Relaxed crystal structures

Sr6In2O (Fm-3m), relaxed in r2SCAN+rVV10:
{"group": "Fm-3m", "cell": {"a": 10.59}, "sites": [["Sr", "24e", 0.2406, 0, 0], ["In", "8c", 0.25, 0.25, 0.25], ["O", "4a", 0, 0, 0]]}

Na2Sr6Ni (Fm-3m), relaxed in r2SCAN+rVV10:
{"group": "Fm-3m", "cell": {"a": 11.841}, "sites": [["Na", "8c", 0.25, 0.25, 0.25], ["Sr", "24e", 0.2451, 0, 0], ["Ni", "4a", 0, 0, 0]]}

Pa2Ir6B (Fm-3m), relaxed in r2SCAN+rVV10:
{"group": "Fm-3m", "cell": {"a": 8.26}, "sites": [["Pa", "8c", 0.25, 0.25, 0.25], ["Ir", "24e", 0.2569, 0, 0], ["B", "4a", 0, 0, 0]]}

Ba2Sr6Ni (Fm-3m), relaxed in r2SCAN+rVV10:
{"group": "Fm-3m", "cell": {"a": 12.223}, "sites": [["Ba", "8c", 0.25, 0.25, 0.25], ["Sr", "24e", 0.2418, 0, 0], ["Ni", "4a", 0, 0, 0]]}

Ni6Zn2B (Fm-3m), relaxed in r2SCAN+rVV10:
{"group": "Fm-3m", "cell": {"a": 7.241}, "sites": [["Ni", "24e", 0.2613, 0, 0], ["Zn", "8c", 0.25, 0.25, 0.25], ["B", "4a", 0, 0, 0]]}

Ni3Zn (Pm-3m), relaxed in r2SCAN+rVV10:
{"group": "Pm-3m", "cell": {"a": 3.519}, "sites": [["Zn", "1a", 0, 0, 0], ["Ni", "3c", 0, 0.5, 0.5]]}

Ni (Fm-3m), relaxed in r2SCAN+rVV10:
{"group": "Fm-3m", "cell": {"a": 3.466}, "sites": [["Ni", "4a", 0, 0, 0]]}

Ni6Zn2B (Fm-3m), relaxed in PBEsol:
{"group": "Fm-3m", "cell": {"a": 7.248}, "sites": [["Ni", "24e", 0.2613, 0, 0], ["Zn", "8c", 0.25, 0.25, 0.25], ["B", "4a", 0, 0, 0]]}

Pa2Ir6B (Fm-3m), relaxed in PBEsol:
{"group": "Fm-3m", "cell": {"a": 8.237}, "sites": [["Pa", "8c", 0.25, 0.25, 0.25], ["Ir", "24e", 0.2572, 0, 0], ["B", "4a", 0, 0, 0]]}

PaIr3 (Pm-3m), relaxed in r2SCAN+rVV10:
{"group": "Pm-3m", "cell": {"a": 4.05}, "sites": [["Pa", "1a", 0, 0, 0], ["Ir", "3c", 0, 0.5, 0.5]]}
